Relaxed structures: amorphous Zr0.9Sn0.1O2 on GaN

The learned potential PET-MAD made the insulator by melting and quenching. DFT then relaxed each cell, the stacks only partly.

A periodic stack with two interfaces, and hydrogen caps where the channel is cut (Ga120H18N120O81Sn4Zr32), relaxed in r2SCAN:
375
Lattice="9.5674 5.5237 0 -9.5674 5.5237 0 0 0 44.4329" pbc="T T T"
Ga -1.594 2.718 0.016
Ga -6.365 5.452 0.025
Ga 6.335 5.488 0.012
Ga 4.786 8.227 0.036
Ga 1.592 2.705 0.079
Ga 1.601 8.192 0.12
Ga -0.019 11.008 0.084
N 4.762 4.535 0.609
N -1.615 4.567 0.612
N 1.577 4.571 0.635
N -6.359 7.295 0.646
N -3.209 7.323 0.567
N -1.628 10.064 0.601
N 1.586 10.072 0.647
N -0.011 1.799 0.683
N -4.779 4.546 0.651
N -0.044 7.299 0.66
N 3.216 7.277 0.668
N 6.387 7.321 0.66
Ga -3.194 7.362 2.545
Ga -0.003 1.841 2.615
Ga -4.778 4.598 2.593
Ga -1.598 4.603 2.571
Ga 1.593 4.609 2.584
Ga 4.777 4.591 2.568
Ga 3.199 7.348 2.603
Ga -6.366 7.358 2.589
Ga -0.016 7.353 2.594
Ga 6.381 7.362 2.598
Ga -1.605 10.113 2.578
Ga 1.597 10.123 2.604
N 0 0 3.237
N -4.784 2.762 3.237
N -1.595 2.762 3.237
N 1.595 2.762 3.237
N 4.784 2.762 3.237
N -6.378 5.524 3.237
N -3.189 5.524 3.237
N 0 5.524 3.237
N 3.189 5.524 3.237
N 6.378 5.524 3.237
N -1.595 8.286 3.237
N 1.595 8.286 3.237
Ga 0 0 5.194
Ga -4.784 2.762 5.194
Ga -1.595 2.762 5.194
Ga 1.595 2.762 5.194
Ga 4.784 2.762 5.194
Ga -6.378 5.524 5.194
Ga -3.189 5.524 5.194
Ga 0 5.524 5.194
Ga 3.189 5.524 5.194
Ga 6.378 5.524 5.194
Ga -1.595 8.286 5.194
Ga 1.595 8.286 5.194
N -3.189 1.841 5.835
N 0 1.841 5.835
N 3.189 1.841 5.835
N -7.973 4.603 5.835
N -4.784 4.603 5.835
N -1.595 4.603 5.835
N 1.595 4.603 5.835
N 4.784 4.603 5.835
N 7.973 4.603 5.835
N -3.189 7.365 5.835
N 0 7.365 5.835
N 3.189 7.365 5.835
Ga -3.189 1.841 7.792
Ga 0 1.841 7.792
Ga 3.189 1.841 7.792
Ga -7.973 4.603 7.792
Ga -4.784 4.603 7.792
Ga -1.595 4.603 7.792
Ga 1.595 4.603 7.792
Ga 4.784 4.603 7.792
Ga 7.973 4.603 7.792
Ga -3.189 7.365 7.792
Ga 0 7.365 7.792
Ga 3.189 7.365 7.792
N 0 0 8.432
N -4.784 2.762 8.432
N -1.595 2.762 8.432
N 1.595 2.762 8.432
N 4.784 2.762 8.432
N -6.378 5.524 8.432
N -3.189 5.524 8.432
N 0 5.524 8.432
N 3.189 5.524 8.432
N 6.378 5.524 8.432
N -1.595 8.286 8.432
N 1.595 8.286 8.432
Ga 0 0 10.389
Ga -4.784 2.762 10.389
Ga -1.595 2.762 10.389
Ga 1.595 2.762 10.389
Ga 4.784 2.762 10.389
Ga -6.378 5.524 10.389
Ga -3.189 5.524 10.389
Ga 0 5.524 10.389
Ga 3.189 5.524 10.389
Ga 6.378 5.524 10.389
Ga -1.595 8.286 10.389
Ga 1.595 8.286 10.389
N -3.189 1.841 11.029
N 0 1.841 11.029
N 3.189 1.841 11.029
N -7.973 4.603 11.029
N -4.784 4.603 11.029
N -1.595 4.603 11.029
N 1.595 4.603 11.029
N 4.784 4.603 11.029
N 7.973 4.603 11.029
N -3.189 7.365 11.029
N 0 7.365 11.029
N 3.189 7.365 11.029
H -3.189 1.841 12.049
H 0 1.841 12.049
H 3.189 1.841 12.049
H -7.973 4.603 12.049
H -1.595 4.603 12.049
H 4.784 4.603 12.049
H -3.189 7.365 12.049
H 0 7.365 12.049
H 3.189 7.365 12.049
H -3.189 1.841 16.009
H 0 1.841 16.009
H 3.189 1.841 16.009
H -7.973 4.603 16.009
H -1.595 4.603 16.009
H 4.784 4.603 16.009
H -3.189 7.365 16.009
H 0 7.365 16.009
H 3.189 7.365 16.009
N -3.189 1.841 17.029
N 0 1.841 17.029
N 3.189 1.841 17.029
N -7.973 4.603 17.029
N -4.784 4.603 17.029
N -1.595 4.603 17.029
N 1.595 4.603 17.029
N 4.784 4.603 17.029
N 7.973 4.603 17.029
N -3.189 7.365 17.029
N 0 7.365 17.029
N 3.189 7.365 17.029
Ga 0 0 17.669
Ga -4.784 2.762 17.669
Ga -1.595 2.762 17.669
Ga 1.595 2.762 17.669
Ga 4.784 2.762 17.669
Ga -6.378 5.524 17.669
Ga -3.189 5.524 17.669
Ga 0 5.524 17.669
Ga 3.189 5.524 17.669
Ga 6.378 5.524 17.669
Ga -1.595 8.286 17.669
Ga 1.595 8.286 17.669
N 0 0 19.626
N -4.784 2.762 19.626
N -1.595 2.762 19.626
N 1.595 2.762 19.626
N 4.784 2.762 19.626
N -6.378 5.524 19.626
N -3.189 5.524 19.626
N 0 5.524 19.626
N 3.189 5.524 19.626
N 6.378 5.524 19.626
N -1.595 8.286 19.626
N 1.595 8.286 19.626
Ga -3.189 1.841 20.266
Ga 0 1.841 20.266
Ga 3.189 1.841 20.266
Ga -7.973 4.603 20.266
Ga -4.784 4.603 20.266
Ga -1.595 4.603 20.266
Ga 1.595 4.603 20.266
Ga 4.784 4.603 20.266
Ga 7.973 4.603 20.266
Ga -3.189 7.365 20.266
Ga 0 7.365 20.266
Ga 3.189 7.365 20.266
N -3.189 1.841 22.223
N 0 1.841 22.223
N 3.189 1.841 22.223
N -7.973 4.603 22.223
N -4.784 4.603 22.223
N -1.595 4.603 22.223
N 1.595 4.603 22.223
N 4.784 4.603 22.223
N 7.973 4.603 22.223
N -3.189 7.365 22.223
N 0 7.365 22.223
N 3.189 7.365 22.223
Ga 0 0 22.863
Ga -4.784 2.762 22.863
Ga -1.595 2.762 22.863
Ga 1.595 2.762 22.863
Ga 4.784 2.762 22.863
Ga -6.378 5.524 22.863
Ga -3.189 5.524 22.863
Ga 0 5.524 22.863
Ga 3.189 5.524 22.863
Ga 6.378 5.524 22.863
Ga -1.595 8.286 22.863
Ga 1.595 8.286 22.863
N 0 0 24.82
N -4.784 2.762 24.82
N -1.595 2.762 24.82
N 1.595 2.762 24.82
N 4.784 2.762 24.82
N -6.378 5.524 24.82
N -3.189 5.524 24.82
N 0 5.524 24.82
N 3.189 5.524 24.82
N 6.378 5.524 24.82
N -1.595 8.286 24.82
N 1.595 8.286 24.82
Ga 4.786 4.623 25.421
Ga -3.178 7.365 25.435
Ga 0.004 1.845 25.489
Ga 3.179 1.836 25.47
Ga -3.187 1.854 25.483
Ga -7.978 4.611 25.498
Ga -4.787 4.615 25.482
Ga -1.599 4.611 25.492
Ga 1.596 4.608 25.454
Ga 7.977 4.613 25.478
Ga 0.01 7.368 25.46
Ga 3.188 7.381 25.463
N 4.786 4.691 27.341
N -3.174 1.916 27.438
N 0.029 1.894 27.448
N 3.191 1.867 27.433
N 7.98 4.65 27.436
N -4.785 4.678 27.438
N 1.609 4.658 27.388
N -3.157 7.416 27.372
N 0.034 7.399 27.401
N 3.194 7.449 27.411
N -7.989 4.656 27.464
N -1.613 4.672 27.479
Ga 4.803 2.834 27.866
Ga 3.198 5.605 27.974
Ga -1.549 8.324 28.006
Ga -0.016 0.062 28.141
Ga -4.777 2.834 28.069
Ga -1.566 2.819 28.098
Ga 1.625 2.832 28.08
Ga -6.39 5.56 28.14
Ga -3.217 5.617 28.078
Ga 0.025 5.571 28.054
Ga 6.367 5.575 28.051
Ga 1.598 8.335 28.088
O 4.966 3.092 29.667
O 3.362 5.725 29.824
O -1.478 8.063 29.848
O -1.301 2.809 29.939
O -4.893 3.011 29.902
O 1.805 3.171 29.905
O 0.126 5.55 29.899
O 6.464 5.744 29.863
O -0.064 0.11 30.013
O -6.469 5.421 29.997
O -3.561 5.919 29.968
O 1.503 8.356 29.961
Sn -3.177 7.753 30.824
Zr 3.526 3.994 30.98
Sn -8.116 4.718 31.022
Zr -2.006 1.171 31.136
Zr 0.223 3.833 31.184
Zr -4.685 4.688 31.29
Zr 0.155 7.176 31.307
Zr 3.75 7.209 31.291
O -3.712 2.15 32.093
O -4.612 8.379 32.085
O 3.197 9.177 32.095
O 1.991 6.763 32.229
O 0.316 8.99 32.239
O 1.981 3.964 32.306
O 4.196 5.469 32.251
O -0.745 2.477 32.418
O -0.293 5.448 32.401
O -1.866 7.58 32.384
O -3.014 4.725 32.506
O 7.959 5.389 32.641
O -8.058 6.021 32.583
O -5.392 5.918 32.705
Sn -3.087 3.088 33.81
Zr -1.14 9.336 33.78
Zr -0.063 1.243 33.945
Zr 2.72 5.388 33.86
Zr -1.7 5.835 33.852
Zr -5.026 7.546 33.916
Zr -6.897 4.785 33.993
O 0.499 10.364 34.495
O -4.832 3.638 34.63
O 3.313 3.561 34.61
O -2.245 1.437 34.666
O 6.004 3.695 34.672
O -3.437 6.644 34.725
O -1.779 4.187 34.834
O 4.322 6.304 35.001
O -0.975 7.519 34.979
O 1.357 6.058 35.071
O -6.365 6.393 35.069
O 0.878 2.316 35.167
O 2.261 8.665 35.273
Zr 6.159 5.639 35.703
O -1.575 10.01 35.829
Zr 4.018 8.125 36.24
Zr 2.509 2.692 36.334
Zr 0.718 7.589 36.283
Zr -2.97 7.988 36.279
O 5.764 7.289 37.094
O -4.944 7.848 37.09
O 3.424 4.521 37.398
O -3.35 6.037 37.427
O 1.121 3.579 37.538
O 6.291 4.483 37.505
O 2.558 7.191 37.507
O 0.2 6.044 37.56
O -1.463 7.946 37.644
O -5.664 4.088 37.673
O -7.364 6.714 37.768
O 0.776 9.239 37.762
O -1.079 1.114 37.878
Zr -1.076 10.03 38.078
Zr -1.658 5.886 38.394
Zr -5.387 6.07 38.361
O -1.402 3.907 38.505
Zr 1.891 5.288 38.493
Zr -2.658 2.294 38.748
Sn 4.827 3.842 38.732
Zr 0.565 2.142 38.785
Zr 2.361 8.628 39.105
O 3.711 2.435 39.666
O 1.527 6.78 39.912
O -3.209 8.701 39.891
O -6.426 4.907 39.97
O 3.718 5.047 39.984
O 8.66 5.034 39.996
O -4.146 5.978 40.04
O 1.012 4.016 40.13
O 6.238 6.412 40.107
O -0.995 2.168 40.225
O 4.039 8.038 40.203
O 1.503 1.454 40.444
O -3.037 3.622 40.424
O -1.395 6.165 40.395
O 1.017 9.091 40.606
Zr -1.107 4.064 41.15
Zr -4.775 4.289 41.244
Zr 2.765 3.359 41.27
Zr -3.274 7.363 41.34
Zr -7.978 5.315 41.416
Zr 7.903 6.187 41.443
Zr 4.574 6.439 41.386
Zr 0.286 7.27 41.47
O -4.828 8.146 42.438
O 3.288 5.206 42.51
O -3.363 5.42 42.508
O -0.094 5.368 42.519
O -1.566 7.988 42.469
O -1.499 2.641 42.604
O -6.343 5.162 42.606
O 6.244 5.673 42.582
O 4.774 8.148 42.624
O 1.765 2.589 42.725
O 9.482 5.5 42.654
O 1.557 7.791 42.798
Ga -4.816 8.231 44.329
Ga 3.163 5.45 44.37
Ga -3.212 5.464 44.369
Ga -0.013 5.464 44.387
Ga -1.595 8.217 44.359

A periodic stack with two interfaces, and hydrogen caps where the channel is cut (Ga120H18N120O81Sn4Zr32), relaxed in r2SCAN:
375
Lattice="9.5674 5.5237 0 -9.5674 5.5237 0 0 0 44.5719" pbc="T T T"
Ga 4.772 2.845 0.049
Ga -0.04 5.515 -0.003
Ga -6.393 5.595 0.01
Ga 3.179 5.58 0.017
Ga -1.627 2.79 0.102
Ga 1.58 2.827 0.075
N -7.994 4.691 0.643
N -4.795 4.65 0.602
N 7.973 4.65 0.582
N -3.183 7.435 0.625
N 0 7.41 0.565
N 3.155 7.424 0.643
N -0.017 1.887 0.696
N 3.187 1.906 0.665
N -1.643 4.63 0.687
N 1.585 4.677 0.657
N 4.773 4.669 0.663
N 6.319 7.398 0.651
Ga -0.002 1.842 2.617
Ga 3.19 1.848 2.603
Ga -7.977 4.616 2.591
Ga -4.781 4.607 2.569
Ga -1.603 4.608 2.611
Ga 1.593 4.617 2.599
Ga 4.783 4.613 2.602
Ga 7.974 4.607 2.562
Ga -3.184 7.375 2.579
Ga 0 7.373 2.554
Ga 3.186 7.374 2.586
Ga 6.365 7.368 2.593
N 0 0 3.237
N -4.784 2.762 3.237
N -1.595 2.762 3.237
N 1.595 2.762 3.237
N 4.784 2.762 3.237
N -6.378 5.524 3.237
N -3.189 5.524 3.237
N 0 5.524 3.237
N 3.189 5.524 3.237
N 6.378 5.524 3.237
N -1.595 8.286 3.237
N 1.595 8.286 3.237
Ga 0 0 5.194
Ga -4.784 2.762 5.194
Ga -1.595 2.762 5.194
Ga 1.595 2.762 5.194
Ga 4.784 2.762 5.194
Ga -6.378 5.524 5.194
Ga -3.189 5.524 5.194
Ga 0 5.524 5.194
Ga 3.189 5.524 5.194
Ga 6.378 5.524 5.194
Ga -1.595 8.286 5.194
Ga 1.595 8.286 5.194
N -3.189 1.841 5.834
N 0 1.841 5.834
N 3.189 1.841 5.834
N -7.973 4.603 5.834
N -4.784 4.603 5.834
N -1.595 4.603 5.834
N 1.595 4.603 5.834
N 4.784 4.603 5.834
N 7.973 4.603 5.834
N -3.189 7.365 5.834
N 0 7.365 5.834
N 3.189 7.365 5.834
Ga -3.189 1.841 7.792
Ga 0 1.841 7.792
Ga 3.189 1.841 7.792
Ga -7.973 4.603 7.792
Ga -4.784 4.603 7.792
Ga -1.595 4.603 7.792
Ga 1.595 4.603 7.792
Ga 4.784 4.603 7.792
Ga 7.973 4.603 7.792
Ga -3.189 7.365 7.792
Ga 0 7.365 7.792
Ga 3.189 7.365 7.792
N 0 0 8.432
N -4.784 2.762 8.432
N -1.595 2.762 8.432
N 1.595 2.762 8.432
N 4.784 2.762 8.432
N -6.378 5.524 8.432
N -3.189 5.524 8.432
N 0 5.524 8.432
N 3.189 5.524 8.432
N 6.378 5.524 8.432
N -1.595 8.286 8.432
N 1.595 8.286 8.432
Ga 0 0 10.389
Ga -4.784 2.762 10.389
Ga -1.595 2.762 10.389
Ga 1.595 2.762 10.389
Ga 4.784 2.762 10.389
Ga -6.378 5.524 10.389
Ga -3.189 5.524 10.389
Ga 0 5.524 10.389
Ga 3.189 5.524 10.389
Ga 6.378 5.524 10.389
Ga -1.595 8.286 10.389
Ga 1.595 8.286 10.389
N -3.189 1.841 11.029
N 0 1.841 11.029
N 3.189 1.841 11.029
N -7.973 4.603 11.029
N -4.784 4.603 11.029
N -1.595 4.603 11.029
N 1.595 4.603 11.029
N 4.784 4.603 11.029
N 7.973 4.603 11.029
N -3.189 7.365 11.029
N 0 7.365 11.029
N 3.189 7.365 11.029
H -3.189 1.841 12.049
H 0 1.841 12.049
H 3.189 1.841 12.049
H -7.973 4.603 12.049
H -1.595 4.603 12.049
H 4.784 4.603 12.049
H -3.189 7.365 12.049
H 0 7.365 12.049
H 3.189 7.365 12.049
H -3.189 1.841 16.009
H 0 1.841 16.009
H 3.189 1.841 16.009
H -7.973 4.603 16.009
H -1.595 4.603 16.009
H 4.784 4.603 16.009
H -3.189 7.365 16.009
H 0 7.365 16.009
H 3.189 7.365 16.009
N -3.189 1.841 17.029
N 0 1.841 17.029
N 3.189 1.841 17.029
N -7.973 4.603 17.029
N -4.784 4.603 17.029
N -1.595 4.603 17.029
N 1.595 4.603 17.029
N 4.784 4.603 17.029
N 7.973 4.603 17.029
N -3.189 7.365 17.029
N 0 7.365 17.029
N 3.189 7.365 17.029
Ga 0 0 17.669
Ga -4.784 2.762 17.669
Ga -1.595 2.762 17.669
Ga 1.595 2.762 17.669
Ga 4.784 2.762 17.669
Ga -6.378 5.524 17.669
Ga -3.189 5.524 17.669
Ga 0 5.524 17.669
Ga 3.189 5.524 17.669
Ga 6.378 5.524 17.669
Ga -1.595 8.286 17.669
Ga 1.595 8.286 17.669
N 0 0 19.626
N -4.784 2.762 19.626
N -1.595 2.762 19.626
N 1.595 2.762 19.626
N 4.784 2.762 19.626
N -6.378 5.524 19.626
N -3.189 5.524 19.626
N 0 5.524 19.626
N 3.189 5.524 19.626
N 6.378 5.524 19.626
N -1.595 8.286 19.626
N 1.595 8.286 19.626
Ga -3.189 1.841 20.266
Ga 0 1.841 20.266
Ga 3.189 1.841 20.266
Ga -7.973 4.603 20.266
Ga -4.784 4.603 20.266
Ga -1.595 4.603 20.266
Ga 1.595 4.603 20.266
Ga 4.784 4.603 20.266
Ga 7.973 4.603 20.266
Ga -3.189 7.365 20.266
Ga 0 7.365 20.266
Ga 3.189 7.365 20.266
N -3.189 1.841 22.223
N 0 1.841 22.223
N 3.189 1.841 22.223
N -7.973 4.603 22.223
N -4.784 4.603 22.223
N -1.595 4.603 22.223
N 1.595 4.603 22.223
N 4.784 4.603 22.223
N 7.973 4.603 22.223
N -3.189 7.365 22.223
N 0 7.365 22.223
N 3.189 7.365 22.223
Ga 0 0 22.863
Ga -4.784 2.762 22.863
Ga -1.595 2.762 22.863
Ga 1.595 2.762 22.863
Ga 4.784 2.762 22.863
Ga -6.378 5.524 22.863
Ga -3.189 5.524 22.863
Ga 0 5.524 22.863
Ga 3.189 5.524 22.863
Ga 6.378 5.524 22.863
Ga -1.595 8.286 22.863
Ga 1.595 8.286 22.863
N 0 0 24.82
N -4.784 2.762 24.82
N -1.595 2.762 24.82
N 1.595 2.762 24.82
N 4.784 2.762 24.82
N -6.378 5.524 24.82
N -3.189 5.524 24.82
N 0 5.524 24.82
N 3.189 5.524 24.82
N 6.378 5.524 24.82
N -1.595 8.286 24.82
N 1.595 8.286 24.82
Ga -1.599 4.602 25.433
Ga 6.373 7.364 25.435
Ga 0.014 1.847 25.468
Ga -7.958 4.601 25.457
Ga -4.792 4.607 25.486
Ga 1.604 4.595 25.461
Ga 4.792 4.594 25.47
Ga -6.378 7.349 25.519
Ga -3.193 7.362 25.485
Ga 0.002 7.362 25.455
Ga 3.193 7.364 25.469
Ga -1.593 10.117 25.461
N 0.047 1.832 27.423
N -4.788 4.592 27.449
N -1.595 4.57 27.367
N 1.639 4.571 27.404
N 4.831 4.562 27.42
N 0.026 7.309 27.396
N 3.216 7.348 27.429
N 6.378 7.345 27.352
N -1.562 10.07 27.412
N 1.635 10.088 27.393
N -6.364 7.289 27.501
N -3.188 7.324 27.452
Ga -1.595 2.72 27.955
Ga -4.748 2.753 28.045
Ga 0.012 5.446 27.963
Ga -3.171 5.463 28.044
Ga 3.234 5.492 28.019
Ga 6.436 5.509 28.028
Ga 1.607 8.262 28.016
Ga 0.043 11.007 27.965
Ga -1.559 8.225 28.07
Ga -4.783 8.255 28.106
Ga 1.637 2.749 28.157
Ga -6.391 5.439 28.216
O -1.593 2.738 29.783
O -0.031 5.217 29.817
O -9.375 5.477 29.787
O 6.625 5.842 29.818
O -4.677 2.789 29.903
O 1.957 2.978 29.949
O -3.141 5.339 29.947
O 3.471 5.504 29.862
O -1.505 7.858 29.877
O 1.429 8.243 29.867
O -4.711 8.255 29.988
O -6.486 4.997 30.068
Sn -3.147 7.242 30.816
Zr 4.976 6.459 30.922
Zr 0.708 6.731 30.955
Zr -1.077 0.995 31.053
Zr -1.479 4.245 31.144
Zr 3.165 3.767 31.253
Zr -5.035 4.25 31.416
Zr 1.265 10.034 31.351
O -1.283 10.214 31.917
O -0.547 2.781 32.045
O -4.451 6.2 32.033
O -1.093 6.194 31.963
O 4.906 4.71 32.053
O 2.021 5.594 32.116
O 0.771 0.684 32.205
O 6.689 6.677 32.22
O 3.987 7.656 32.293
O -3.149 3.796 32.373
O 0.77 8.204 32.422
O -2.939 8.201 32.572
O -6.624 4.537 32.691
O 3.124 2.618 32.944
Zr 6.721 4.711 33.164
Sn 2.59 6.8 33.722
Zr -4.655 7.441 33.713
Zr -0.953 7.392 33.672
Zr 0.615 2.135 33.811
Sn -2.912 2.381 33.871
O 0.092 4.104 34.086
O -1.202 1.497 34.375
O -1.335 9.248 34.403
O 5.544 6.286 34.506
O -2.502 6.488 34.54
O 0.668 6.697 34.663
O 5.514 3.577 34.811
Zr -6.56 4.684 34.791
O -8.074 5.903 34.947
O 3.289 8.191 34.94
O -5.053 6.001 35.022
O 2.868 5.283 35.108
O -3.441 3.601 35.338
O 1.269 2.725 35.734
Zr 0.798 4.721 35.791
Zr 4.726 5.091 36.01
Zr -2.894 5.847 36.402
Zr -1.59 9.521 36.386
O 6.822 5.535 36.643
O 0.231 10.124 36.837
Zr -4.545 2.888 36.861
O -6.125 4.26 36.867
O -1.14 4.834 36.865
Zr 1.008 1.08 36.993
O -2.061 7.634 37.026
O 4.498 6.577 37.421
O -4.289 6.893 37.657
O 2.76 1.804 37.826
O 1.575 4.456 37.828
O 5.158 4.176 37.944
O -3.771 4.516 37.892
O -0.217 2.132 38.045
O -2.915 2.219 38.117
O 1.006 7.403 38.064
Zr -5.676 5.591 38.35
O -1.617 9.558 38.566
Zr -1.531 3.66 38.699
O -7.785 5.277 38.695
Zr 6.285 5.856 38.717
Zr 0.591 9.214 38.709
Zr -3.273 8.221 38.802
Zr 0.922 5.828 39.232
Zr 2.208 3.05 39.33
O -1.072 5.739 39.518
O 0.277 3.672 40.073
O 2.554 8.8 40.148
O 4.098 2.763 40.232
O 2.7 4.982 40.206
O -5.618 5.473 40.338
O 6.299 4.279 40.385
O 4.902 6.543 40.437
O -2.546 3.63 40.454
O 7.766 6.501 40.504
O -3.083 7.085 40.468
O 1.554 1.453 40.621
O 0.089 9.732 40.615
O 0.798 6.87 41.013
Zr -7.583 5.016 41.218
Zr 4.427 4.579 41.337
Zr -3.288 2.189 41.542
Zr -1.311 6.461 41.504
Zr 2.754 7.39 41.535
Zr 0.002 2.367 41.641
Sn 7.976 4.745 41.601
Zr -4.743 6.755 41.66
O -1.501 8.402 42.578
O -0.009 0.224 42.657
O 6.352 5.536 42.684
O 3.317 5.688 42.741
O -6.342 5.806 42.747
O -3.203 5.906 42.724
O 4.658 8.209 42.671
O 1.923 8.743 42.747
O 4.686 2.997 42.762
O -0.476 5.334 42.816
O -1.717 2.532 42.853
O 1.311 2.958 42.87
Ga -0.003 0.093 44.546
Ga -4.835 2.807 44.534
Ga -1.595 8.335 44.487
Ga -3.185 5.579 44.552
Ga 6.353 5.573 44.559
Ga 1.596 8.392 44.56
